Relaxed structures from a DFT study of In on Au's site in Au (Fm-3m)

They can include metastable forms and reference structures, such as a clean host or a free molecule. Learned potentials proposed many of the starting structures, and made any amorphous part.

A periodic cell (Au215In), relaxed in r2SCAN:
216
Lattice="0 12.3734 12.3734 12.3734 0 12.3734 12.3734 12.3734 0" pbc="T T T"
In 0 0 0
Au 2.07 2.07 0
Au 4.131 4.131 0
Au 6.187 6.187 0
Au 8.243 8.243 0
Au 10.304 10.304 0
Au 2.07 0 2.07
Au 0 2.07 2.07
Au 4.129 2.066 2.066
Au 2.066 4.129 2.066
Au 6.188 4.126 2.064
Au 4.126 6.188 2.064
Au 8.248 6.185 2.064
Au 6.185 8.248 2.064
Au 10.308 8.245 2.066
Au 8.245 10.308 2.066
Au 12.373 10.304 2.07
Au 10.304 12.373 2.07
Au 4.131 0 4.131
Au 2.066 2.066 4.129
Au 6.188 2.064 4.126
Au 0 4.131 4.131
Au 4.127 4.127 4.127
Au 8.249 4.124 4.124
Au 2.064 6.188 4.126
Au 6.187 6.187 4.125
Au 10.31 6.185 4.126
Au 4.124 8.249 4.124
Au 8.247 8.247 4.127
Au 12.373 8.243 4.131
Au 6.185 10.31 4.126
Au 10.308 10.308 4.129
Au 8.243 12.373 4.131
Au 12.373 12.373 4.134
Au 6.187 0 6.187
Au 4.126 2.064 6.188
Au 8.248 2.064 6.185
Au 2.064 4.126 6.188
Au 6.187 4.125 6.187
Au 10.31 4.126 6.185
Au 0 6.187 6.187
Au 4.125 6.187 6.187
Au 8.248 6.187 6.187
Au 12.373 6.187 6.187
Au 2.064 8.248 6.185
Au 6.187 8.248 6.187
Au 10.31 8.248 6.188
Au 14.437 8.248 6.188
Au 4.126 10.31 6.185
Au 8.248 10.31 6.188
Au 12.373 10.309 6.188
Au 16.499 10.31 6.188
Au 6.187 12.373 6.187
Au 10.309 12.373 6.188
Au 14.438 12.373 6.188
Au 8.248 14.437 6.188
Au 12.373 14.438 6.188
Au 10.31 16.499 6.188
Au 8.243 0 8.243
Au 6.185 2.064 8.248
Au 10.308 2.066 8.245
Au 4.124 4.124 8.249
Au 8.247 4.127 8.247
Au 12.373 4.131 8.243
Au 2.064 6.185 8.248
Au 6.187 6.187 8.248
Au 10.31 6.188 8.248
Au 14.437 6.188 8.248
Au 0 8.243 8.243
Au 4.127 8.247 8.247
Au 8.249 8.249 8.249
Au 12.373 8.249 8.249
Au 16.498 8.249 8.249
Au 2.066 10.308 8.245
Au 6.188 10.31 8.248
Au 10.312 10.312 8.25
Au 14.435 10.312 8.25
Au 18.559 10.31 8.248
Au 4.131 12.373 8.243
Au 8.249 12.373 8.249
Au 12.373 12.373 8.248
Au 16.498 12.373 8.249
Au 6.188 14.437 8.248
Au 10.312 14.435 8.25
Au 14.435 14.435 8.25
Au 8.249 16.498 8.249
Au 12.373 16.498 8.249
Au 10.31 18.558 8.248
Au 10.304 0 10.304
Au 8.245 2.066 10.308
Au 12.373 2.07 10.304
Au 6.185 4.126 10.31
Au 10.308 4.129 10.308
Au 4.126 6.185 10.31
Au 8.248 6.188 10.31
Au 12.373 6.188 10.309
Au 16.499 6.188 10.31
Au 2.066 8.245 10.308
Au 6.188 8.248 10.31
Au 10.312 8.25 10.312
Au 14.435 8.25 10.312
Au 18.559 8.248 10.31
Au 0 10.304 10.304
Au 4.129 10.308 10.308
Au 8.25 10.312 10.312
Au 12.373 10.312 10.312
Au 16.497 10.312 10.312
Au 2.07 12.373 10.304
Au 6.188 12.373 10.309
Au 10.312 12.373 10.312
Au 14.435 12.373 10.312
Au 18.559 12.373 10.309
Au 8.25 14.435 10.312
Au 12.373 14.435 10.312
Au 16.497 14.435 10.312
Au 6.188 16.499 10.31
Au 10.312 16.497 10.312
Au 14.435 16.497 10.312
Au 8.248 18.558 10.31
Au 12.373 18.559 10.309
Au 10.304 2.07 12.373
Au 8.243 4.131 12.373
Au 12.373 4.134 12.373
Au 6.187 6.187 12.373
Au 10.309 6.188 12.373
Au 14.438 6.188 12.373
Au 4.131 8.243 12.373
Au 8.249 8.249 12.373
Au 12.373 8.248 12.373
Au 16.498 8.249 12.373
Au 2.07 10.304 12.373
Au 6.188 10.309 12.373
Au 10.312 10.312 12.373
Au 14.435 10.312 12.373
Au 18.559 10.309 12.373
Au 4.134 12.373 12.373
Au 8.248 12.373 12.373
Au 12.373 12.373 12.373
Au 16.499 12.373 12.373
Au 20.613 12.373 12.373
Au 6.188 14.438 12.373
Au 10.312 14.435 12.373
Au 14.435 14.435 12.373
Au 18.559 14.438 12.373
Au 8.249 16.498 12.373
Au 12.373 16.499 12.373
Au 16.498 16.498 12.373
Au 10.309 18.559 12.373
Au 14.438 18.559 12.373
Au 12.373 20.613 12.373
Au 8.248 6.188 14.437
Au 12.373 6.188 14.438
Au 6.188 8.248 14.437
Au 10.312 8.25 14.435
Au 14.435 8.25 14.435
Au 8.25 10.312 14.435
Au 12.373 10.312 14.435
Au 16.497 10.312 14.435
Au 6.188 12.373 14.438
Au 10.312 12.373 14.435
Au 14.435 12.373 14.435
Au 18.559 12.373 14.438
Au 8.25 14.435 14.435
Au 12.373 14.435 14.435
Au 16.497 14.435 14.435
Au 20.618 14.439 14.439
Au 10.312 16.497 14.435
Au 14.435 16.497 14.435
Au 18.559 16.499 14.437
Au 22.681 16.502 14.439
Au 12.373 18.559 14.438
Au 16.499 18.559 14.437
Au 14.439 20.618 14.439
Au 16.502 22.681 14.439
Au 10.31 6.188 16.499
Au 8.249 8.249 16.498
Au 12.373 8.249 16.498
Au 6.188 10.31 16.499
Au 10.312 10.312 16.497
Au 14.435 10.312 16.497
Au 8.249 12.373 16.498
Au 12.373 12.373 16.499
Au 16.498 12.373 16.498
Au 10.312 14.435 16.497
Au 14.435 14.435 16.497
Au 18.559 14.437 16.499
Au 22.681 14.439 16.502
Au 12.373 16.498 16.498
Au 16.498 16.498 16.498
Au 20.62 16.5 16.5
Au 14.437 18.558 16.499
Au 18.56 18.56 16.499
Au 16.5 20.62 16.5
Au 14.439 22.681 16.502
Au 10.31 8.248 18.559
Au 8.248 10.31 18.559
Au 12.373 10.309 18.559
Au 10.309 12.373 18.559
Au 14.438 12.373 18.559
Au 12.373 14.438 18.559
Au 16.499 14.437 18.558
Au 14.437 16.499 18.558
Au 18.56 16.499 18.56
Au 16.499 18.56 18.56
Au 20.622 18.56 18.56
Au 18.56 20.622 18.56
Au 12.373 12.373 20.613
Au 14.439 14.439 20.618
Au 16.5 16.5 20.62
Au 18.56 18.56 20.622
Au 20.62 20.62 20.62
Au 22.681 22.681 20.618
Au 16.502 14.439 22.681
Au 14.439 16.502 22.681
Au 22.681 20.618 22.681
Au 20.618 22.681 22.681
